Relaxed surfaces of Mg6HfO8 (Fm-3m)

Miller indices refer to the conventional cell with roughly a = 8.6 Å. A slab's termination, or an adsorbate's site, needn't be the most stable one. Unless it was free, the lattice is the bulk crystal's, which may come from another functional.

A (311) slab (6 Hf, 36 Mg and 48 O atoms), relaxed in RPBE with the first 36 atoms held:
90
Lattice="6.1861 0 0 0 20.5168 0 0 0 22.9132" pbc="T T F"
Mg 1.547 3.264 10.138
Mg 4.64 3.264 10.138
Mg 0 8.393 10.138
Mg 1.547 13.522 10.138
Mg 4.64 13.522 10.138
Mg 3.093 18.652 10.138
O 0 4.708 10.701
O 3.093 14.966 10.701
O 3.093 4.663 10.797
O 1.472 9.86 10.829
O 4.714 9.86 10.829
O 0 14.921 10.797
O 1.621 20.118 10.829
O 4.565 20.118 10.829
Mg 0 0.933 11.457
Hf 3.093 0.933 11.457
Mg 1.547 6.062 11.457
Mg 4.64 6.062 11.457
Hf 0 11.191 11.457
Mg 3.093 11.191 11.457
Mg 1.547 16.32 11.457
Mg 4.64 16.32 11.457
O 1.621 2.264 12.084
O 4.565 2.264 12.084
O 0 7.461 12.116
O 1.472 12.522 12.084
O 4.714 12.522 12.084
O 3.093 17.719 12.116
O 3.093 7.415 12.212
O 0 17.674 12.212
Mg 3.093 3.73 12.775
Mg 1.547 8.86 12.775
Mg 4.64 8.86 12.775
Mg 0 13.989 12.775
Mg 1.547 19.118 12.775
Mg 4.64 19.118 12.775
O 5.931 20.334 7.708
Mg 0.079 2.792 7.776
O 3.051 9.924 7.826
Mg 4.797 18.751 7.897
Mg 1.855 8.521 8.007
O 4.806 4.163 8.1
O 1.466 4.128 8.201
O 1.511 14.688 8.265
O 4.67 14.72 8.342
O 3.158 19.73 8.318
O 0.157 9.361 8.368
Mg 3.123 5.388 8.818
Hf 6.168 5.55 8.83
Mg 4.641 10.542 8.777
Mg 1.654 10.985 8.829
Hf 3.055 15.715 8.793
Mg 1.363 20.329 8.778
Mg 4.507 0.604 8.898
Mg 0.021 15.825 8.894
O 1.594 6.791 9.061
O 4.613 17.334 9.23
O 4.694 6.708 9.438
O 6.141 1.931 9.547
O 3.144 1.931 9.614
O 0.019 12.118 9.555
O 1.693 17.216 9.565
O 3.088 12.184 9.66
O 1.693 5.166 13.349
O 3.088 10.198 13.254
O 3.144 20.45 13.299
O 0.019 10.264 13.359
O 6.141 20.451 13.366
O 4.694 15.674 13.475
O 4.613 5.048 13.683
O 1.594 15.591 13.852
Mg 4.507 1.261 14.015
Mg 0.021 6.557 14.019
Mg 1.363 2.053 14.136
Hf 3.055 6.667 14.121
Mg 1.654 11.397 14.084
Mg 4.641 11.84 14.137
Hf 6.168 16.832 14.083
Mg 3.123 16.994 14.095
O 0.157 13.021 14.546
O 3.158 2.652 14.596
O 1.511 7.694 14.648
O 4.67 7.662 14.571
O 1.466 18.254 14.712
O 4.806 18.219 14.813
Mg 1.855 13.861 14.906
Mg 4.797 3.631 15.016
O 3.051 12.458 15.087
Mg 0.079 19.59 15.137
O 5.931 2.048 15.206

A (311) slab with H added as an adsorbate (1 H, 6 Hf, 36 Mg and 48 O atoms, net moment 1 μB), relaxed in RPBE with the first 49 atoms held:
91
Lattice="6.1861 0 0 0 20.5168 0 0 0 22.9132" pbc="T T F"
Mg 0.079 2.792 6.526
O 5.931 20.334 6.458
O 3.051 9.924 6.576
Mg 4.797 18.751 6.647
Mg 1.855 8.521 6.757
O 4.806 4.163 6.85
O 1.466 4.128 6.951
O 1.511 14.688 7.015
O 0.157 9.361 7.118
O 4.67 14.72 7.092
O 3.158 19.73 7.068
Mg 4.641 10.542 7.527
Hf 3.055 15.715 7.543
Mg 1.363 20.329 7.528
Mg 4.507 0.604 7.648
Mg 3.123 5.388 7.568
Hf 6.168 5.55 7.58
Mg 1.654 10.985 7.579
Mg 0.021 15.825 7.644
O 1.594 6.791 7.811
O 4.613 17.334 7.98
O 4.694 6.708 8.188
O 6.141 1.931 8.297
O 0.019 12.118 8.305
O 1.693 17.216 8.315
O 3.144 1.931 8.364
O 3.088 12.184 8.41
Mg 1.547 3.264 8.888
Mg 4.64 3.264 8.888
Mg 0 8.393 8.888
Mg 1.547 13.522 8.888
Mg 4.64 13.522 8.888
Mg 3.093 18.652 8.888
O 0 4.708 9.451
O 3.093 4.663 9.547
O 0 14.921 9.547
O 3.093 14.966 9.451
O 1.472 9.86 9.579
O 4.714 9.86 9.579
O 1.621 20.118 9.579
O 4.565 20.118 9.579
Mg 0 0.933 10.207
Hf 3.093 0.933 10.207
Mg 1.547 6.062 10.207
Mg 4.64 6.062 10.207
Hf 0 11.191 10.207
Mg 3.093 11.191 10.207
Mg 1.547 16.32 10.207
Mg 4.64 16.32 10.207
O 0.044 7.367 10.687
O 4.606 2.223 10.821
O 1.594 2.268 10.835
O 1.442 12.542 10.871
O 4.722 12.552 10.88
O 3.153 17.736 10.874
O 3.135 7.356 10.979
O 0.055 17.601 11.064
Mg 4.682 19.064 11.439
Mg 6.096 13.945 11.545
Mg 1.579 19.101 11.488
Mg 2.996 3.803 11.615
Mg 1.585 8.922 11.57
Mg 4.609 8.976 11.659
O 1.666 5.244 12.15
O 0.003 10.276 12.117
O 3.101 10.365 12.104
O 6.163 20.42 12.101
O 3.114 20.489 12.062
O 4.719 15.602 12.229
O 1.563 15.484 12.42
O 4.607 5.103 12.455
Mg 4.572 1.232 12.737
Mg 0.041 6.592 12.698
Mg 1.527 11.549 12.765
Mg 4.615 11.817 12.819
Mg 1.487 1.788 12.879
Hf 3.076 6.684 12.892
Mg 3.132 16.939 12.856
Hf 0.006 16.739 12.957
O 3.217 2.654 13.321
O 4.697 7.74 13.286
O 1.529 7.789 13.325
O 0.099 12.904 13.363
O 1.492 18.203 13.429
O 4.797 18.18 13.529
Mg 4.914 3.593 13.673
O 6.022 2.015 13.906
Mg 0.072 19.498 13.864
O 2.969 12.607 13.977
Mg 1.531 14.099 13.957
H 3.112 12.322 14.893

A (311) slab with H added as an adsorbate (1 H, 6 Hf, 36 Mg and 48 O atoms, net moment 0.6 μB), relaxed in RPBE with the first 49 atoms held:
91
Lattice="6.1861 0 0 0 20.5168 0 0 0 22.9132" pbc="T T F"
Mg 0.079 2.792 6.526
O 5.931 20.334 6.458
O 3.051 9.924 6.576
Mg 4.797 18.751 6.647
Mg 1.855 8.521 6.757
O 4.806 4.163 6.85
O 1.466 4.128 6.951
O 1.511 14.688 7.015
O 0.157 9.361 7.118
O 4.67 14.72 7.092
O 3.158 19.73 7.068
Mg 4.641 10.542 7.527
Hf 3.055 15.715 7.543
Mg 1.363 20.329 7.528
Mg 4.507 0.604 7.648
Mg 3.123 5.388 7.568
Hf 6.168 5.55 7.58
Mg 1.654 10.985 7.579
Mg 0.021 15.825 7.644
O 1.594 6.791 7.811
O 4.613 17.334 7.98
O 4.694 6.708 8.188
O 6.141 1.931 8.297
O 0.019 12.118 8.305
O 1.693 17.216 8.315
O 3.144 1.931 8.364
O 3.088 12.184 8.41
Mg 1.547 3.264 8.888
Mg 4.64 3.264 8.888
Mg 0 8.393 8.888
Mg 1.547 13.522 8.888
Mg 4.64 13.522 8.888
Mg 3.093 18.652 8.888
O 0 4.708 9.451
O 3.093 4.663 9.547
O 0 14.921 9.547
O 3.093 14.966 9.451
O 1.472 9.86 9.579
O 4.714 9.86 9.579
O 1.621 20.118 9.579
O 4.565 20.118 9.579
Mg 0 0.933 10.207
Hf 3.093 0.933 10.207
Mg 1.547 6.062 10.207
Mg 4.64 6.062 10.207
Hf 0 11.191 10.207
Mg 3.093 11.191 10.207
Mg 1.547 16.32 10.207
Mg 4.64 16.32 10.207
O 0.033 7.406 10.686
O 4.61 2.199 10.814
O 1.595 2.25 10.842
O 1.492 12.631 10.892
O 4.695 12.627 10.885
O 3.147 17.707 10.888
O 3.125 7.366 10.964
O 6.181 17.556 11.032
Mg 4.661 19.097 11.464
Mg 1.573 19.155 11.542
Mg 2.96 3.798 11.598
Mg 1.584 8.916 11.572
Mg 4.605 8.9 11.577
Mg 0.001 13.924 11.591
O 3.097 10.266 12.037
Mg 3.099 13.926 11.973
O 1.651 5.273 12.138
O 0 10.322 12.102
O 3.131 20.453 12.075
O 1.568 15.41 12.191
O 4.65 15.403 12.187
O 6.16 20.332 12.175
O 4.589 5.154 12.374
Mg 0.034 6.599 12.694
Mg 4.609 1.233 12.805
Hf 0.013 16.694 12.826
Mg 1.504 1.79 12.95
Hf 3.066 6.694 12.886
Mg 1.644 11.568 12.912
Mg 4.547 11.562 12.911
Mg 3.117 16.955 12.857
O 3.226 2.683 13.295
O 1.517 7.805 13.315
O 4.69 7.757 13.268
O 0.001 12.75 13.4
O 1.457 18.009 13.439
O 3.098 12.717 13.486
O 4.779 17.978 13.499
Mg 4.9 3.665 13.614
O 6.039 2.173 13.834
Mg 0.04 19.402 14.067
H 6.181 13.209 14.25

A (311) slab (6 Hf, 36 Mg and 48 O atoms), relaxed in RPBE with the first 49 atoms held:
90
Lattice="6.1861 0 0 0 20.5168 0 0 0 22.9132" pbc="T T F"
Mg 0.079 2.792 6.526
O 5.931 20.334 6.458
O 3.051 9.924 6.576
Mg 4.797 18.751 6.647
Mg 1.855 8.521 6.757
O 4.806 4.163 6.85
O 1.466 4.128 6.951
O 1.511 14.688 7.015
O 0.157 9.361 7.118
O 4.67 14.72 7.092
O 3.158 19.73 7.068
Mg 4.641 10.542 7.527
Hf 3.055 15.715 7.543
Mg 1.363 20.329 7.528
Mg 4.507 0.604 7.648
Mg 3.123 5.388 7.568
Hf 6.168 5.55 7.58
Mg 1.654 10.985 7.579
Mg 0.021 15.825 7.644
O 1.594 6.791 7.811
O 4.613 17.334 7.98
O 4.694 6.708 8.188
O 6.141 1.931 8.297
O 0.019 12.118 8.305
O 1.693 17.216 8.315
O 3.144 1.931 8.364
O 3.088 12.184 8.41
Mg 1.547 3.264 8.888
Mg 4.64 3.264 8.888
Mg 0 8.393 8.888
Mg 1.547 13.522 8.888
Mg 4.64 13.522 8.888
Mg 3.093 18.652 8.888
O 0 4.708 9.451
O 3.093 4.663 9.547
O 0 14.921 9.547
O 3.093 14.966 9.451
O 1.472 9.86 9.579
O 4.714 9.86 9.579
O 1.621 20.118 9.579
O 4.565 20.118 9.579
Mg 0 0.933 10.207
Hf 3.093 0.933 10.207
Mg 1.547 6.062 10.207
Mg 4.64 6.062 10.207
Hf 0 11.191 10.207
Mg 3.093 11.191 10.207
Mg 1.547 16.32 10.207
Mg 4.64 16.32 10.207
O 0.043 7.334 10.684
O 4.593 2.23 10.833
O 1.586 2.251 10.844
O 4.673 12.524 10.863
O 1.39 12.599 10.853
O 3.18 17.707 10.931
O 3.129 7.287 10.97
O 0.158 17.593 11.113
Mg 4.698 19.09 11.407
Mg 1.609 19.145 11.53
Mg 3.047 3.813 11.621
Mg 1.584 8.921 11.566
Mg 5.957 13.848 11.599
Mg 4.616 9.001 11.682
O 3.076 10.274 12.041
O 3.172 20.441 12.03
O 0.027 10.252 12.105
O 6.142 20.436 12.07
O 1.668 5.188 12.165
O 4.83 15.637 12.246
O 4.602 5.04 12.554
Mg 4.528 1.237 12.721
Mg 0.039 6.564 12.71
Mg 1.566 11.475 12.842
Mg 1.398 1.927 12.88
Hf 3.073 6.669 12.891
Mg 4.508 11.842 12.973
Hf 0.056 16.822 12.996
Mg 3.169 17.07 13.038
O 1.702 15.668 13.247
O 3.172 2.617 13.349
O 1.522 7.748 13.329
O 4.697 7.711 13.272
O 0.058 12.941 13.375
O 1.498 18.377 13.481
O 4.848 18.19 13.677
Mg 4.833 3.556 13.804
O 2.934 12.444 13.935
Mg 0.062 19.643 13.884
O 5.956 1.943 13.966
Mg 1.693 13.835 13.953
